Relaxed surfaces of Mn3Ge5Br16 (C2/m)

Miller indices refer to the conventional cell with roughly a = 13.8 Å, b = 15.9 Å, c = 6.8 Å, beta = 90.3°. A slab's termination, or an adsorbate's site, needn't be the most stable one. Unless it was free, the lattice is the bulk crystal's, which may come from another functional.

A (001) slab (32 Br, 10 Ge and 6 Mn atoms, net moment 10 μB), relaxed in r2SCAN:
48
Lattice="10.5266 0 0 -1.4352 10.4283 0 0 0 24.0914" pbc="T T F"
Br 3.037 3.484 7.14
Br 6.1 0.926 7.222
Br 6.847 4.683 7.23
Br 0.086 6.17 7.222
Br 3.706 7.421 7.23
Br 7.636 8.759 7.231
Br 9.755 2.108 7.265
Br 0.758 9.951 7.265
Mn 0 0 8.778
Ge 3.763 1.291 8.764
Mn 7.552 2.593 8.778
Ge 0.766 3.904 8.764
Ge 4.546 5.214 8.778
Ge 8.325 6.524 8.793
Mn 1.539 7.835 8.778
Ge 5.328 9.137 8.793
Br 8.333 0.477 10.292
Br 1.456 1.67 10.326
Br 5.385 3.007 10.327
Br 9.006 4.259 10.335
Br 2.245 5.745 10.327
Br -0.663 8.32 10.292
Br 2.991 9.502 10.335
Br 6.054 6.945 10.417
Br 3.019 3.463 13.674
Br 6.083 0.906 13.756
Br 9.737 2.088 13.8
Br 6.829 4.663 13.764
Br 0.068 6.149 13.756
Br 3.688 7.401 13.764
Br 7.618 8.738 13.765
Br 0.741 9.931 13.8
Ge 3.746 1.271 15.298
Mn 7.534 2.573 15.313
Ge 0.748 3.884 15.298
Ge 4.528 5.194 15.313
Ge 8.308 6.504 15.328
Mn 1.522 7.815 15.313
Ge 5.31 9.117 15.328
Mn 9.074 10.408 15.313
Br 8.315 0.457 16.826
Br -0.681 8.3 16.826
Br 1.438 1.649 16.86
Br 5.368 2.987 16.862
Br 8.988 4.238 16.869
Br 2.227 5.725 16.862
Br 2.973 9.482 16.869
Br 6.037 6.924 16.951

A (20-1) slab (48 Br, 15 Ge and 9 Mn atoms, net moment 15 μB), relaxed in r2SCAN:
72
Lattice="12.3748 0 0 2.1994 12.1778 0 0 0 28.5645" pbc="T T F"
Br 12.193 7.354 7.431
Ge 6.65 3.087 7.504
Ge 1.726 9.041 7.452
Br 4.699 1.414 7.556
Br 9.203 10.477 7.638
Br 2.042 4.239 7.733
Br 13.026 10.712 8.953
Br 7.998 1.732 9.082
Br 5.595 4.582 9.163
Br 2.981 7.752 9.166
Ge 10.633 9.224 9.375
Mn 3.407 3.016 9.529
Mn 13.424 5.889 9.463
Mn 8.245 12.083 9.487
Br 1.499 1.123 9.838
Br 11.215 4.33 9.752
Br 8.7 7.195 9.771
Br 6.114 10.461 9.807
Br 4.916 1.563 11.278
Br 12.292 7.47 11.333
Br 9.742 10.815 11.298
Br 2.416 4.589 11.436
Ge 10.183 5.908 11.559
Ge 5.034 11.962 11.659
Ge 12.627 2.836 12.087
Ge 7.498 8.823 12.113
Br 10.432 1.074 12.39
Br 5.454 7.117 12.389
Br 2.983 10.08 12.4
Br 7.924 4.076 12.503
Br 1.648 1.573 13.9
Br 11.512 4.385 13.878
Br 8.886 7.536 13.884
Br 6.476 10.431 13.904
Mn 9.396 2.722 14.243
Mn 6.874 5.743 14.28
Mn 4.351 8.776 14.31
Ge 14.144 11.867 14.286
Br 7.279 1.06 14.67
Br 4.866 3.947 14.683
Br 2.23 7.121 14.666
Br 12.097 9.941 14.667
Br 10.802 1.417 16.133
Br 5.82 7.411 16.056
Br 8.297 4.366 16.176
Br 3.308 10.398 16.186
Ge 6.252 2.665 16.452
Ge 13.517 8.672 16.455
Ge 10.891 11.676 16.942
Ge 3.555 5.579 17.02
Br 11.312 6.885 17.132
Br 1.45 4.016 17.23
Br 4.005 0.662 17.267
Br 8.841 9.93 17.28
Br 7.623 1.014 18.785
Br 5.032 4.299 18.798
Br 2.513 7.151 18.82
Br 12.233 10.343 18.753
Mn 12.669 5.607 19.095
Mn 10.351 8.434 19.051
Mn 7.689 11.577 19.091
Ge 3.095 2.254 19.184
Br 10.755 3.727 19.386
Br 8.149 6.897 19.391
Br 5.743 9.741 19.47
Br 0.711 0.766 19.589
Br 4.516 1 20.933
Br 11.696 7.224 20.858
Br 9.033 10.057 21.01
Ge 12.008 2.431 21.098
Br 1.54 4.113 21.123
Ge 7.084 8.385 21.051

A (11-1) slab (32 Br, 10 Ge and 6 Mn atoms, net moment 10 μB), relaxed in r2SCAN with the first 20 atoms held:
48
Lattice="10.5266 0 0 -1.453 12.2892 0 0 0 26.8668" pbc="T T F"
Br 0.05 11.312 11.326
Br 8.315 4.666 11.408
Mn 2.957 1.261 11.759
Br 6.811 10.057 12.123
Br 4.409 3.501 12.191
Ge 9.743 0.159 12.469
Br 3.001 8.994 12.685
Br 0.754 2.477 12.782
Ge 4.51 11.33 13.152
Br -0.808 7.895 13.522
Br 7.472 1.378 13.62
Ge 0.73 10.213 13.836
Br 6.065 6.871 14.114
Br 3.662 0.314 14.182
Mn 7.516 9.111 14.546
Br 2.158 5.706 14.897
Br 8.97 11.349 14.979
Ge 3.728 8 15.226
Br 9.035 4.678 15.502
Br 5.35 10.285 15.638
Br 3.038 5.285 6.938
Br 9.713 4.412 7.866
Ge 0.499 6.564 8.187
Br 6.137 3.533 8.389
Br 8.852 7.765 8.951
Ge 3.861 4.74 9.187
Mn 7.457 5.636 9.207
Br 2.132 2.168 9.37
Br 5.298 6.925 9.607
Br 9.045 1.184 9.979
Mn 0.014 3.314 10.353
Br 1.214 5.821 10.497
Br 5.135 0.085 10.674
Ge 6.587 2.384 11.215
Mn -0.007 6.912 15.955
Br 1.428 9.187 16.328
Br 4.955 3.45 16.375
Ge 6.656 5.914 16.628
Br 1.33 2.506 16.786
Br 8.212 8.084 16.977
Br 8.281 1.388 17.304
Mn 2.682 4.717 17.356
Br 4.413 6.994 17.696
Ge 9.658 3.335 17.76
Br 0.745 6.135 18.321
Ge 5.605 2.763 18.753
Br 7.059 4.748 19.25
Br 3.51 3.842 19.704

A (111) slab (32 Br, 10 Ge and 6 Mn atoms, net moment 10 μB), relaxed in r2SCAN with the first 23 atoms held:
48
Lattice="10.5266 0 0 1.4174 12.3238 0 0 0 27.7466" pbc="T T F"
Ge 5.181 11.221 11.39
Br 4.426 1.61 11.547
Br 8.264 7.532 11.888
Mn 8.969 10.125 12.093
Br 8.333 0.398 12.254
Br 1.503 6.268 12.669
Ge 2.183 9.006 12.775
Br 2.873 11.729 12.915
Br 5.123 5.21 13.34
Ge 5.963 7.903 13.483
Br 6.803 10.595 13.625
Br 9.053 4.077 14.05
Ge 9.743 6.8 14.19
Br 10.423 9.538 14.296
Br 2.176 3.084 14.711
Mn 2.957 5.681 14.872
Br 3.662 8.274 15.077
Br 6.083 1.872 15.419
Ge 6.745 4.585 15.575
Br 7.472 7.304 15.789
Br 9.737 0.892 16.082
Mn 10.509 3.482 16.247
Br 0.754 6.072 16.413
Br 1.666 3.237 7.536
Br 5.121 2.103 7.915
Br 9.307 0.999 8.488
Ge 10.017 3.391 8.944
Br 3.524 11.862 9.169
Mn 3.008 1.94 9.295
Ge 6.675 1.474 9.98
Br 7.417 10.623 9.969
Br 7.405 3.783 10.476
Br 11.159 9.745 10.51
Mn 11.863 12.286 10.821
Br 0.824 2.639 10.988
Br 4.429 8.5 11.193
Ge 3.817 2.353 16.831
Br 4.776 11.809 16.975
Br 4.378 5.016 17.095
Br 8.329 11.116 17.621
Mn 7.794 1.291 17.693
Br 8.3 3.959 17.769
Br 1.41 2.861 18.45
Ge 0.761 0.318 18.937
Ge 6.252 11.582 18.981
Br 5.444 1.755 19.167
Br 9.066 1.002 19.996
Br 2.143 0.193 20.919
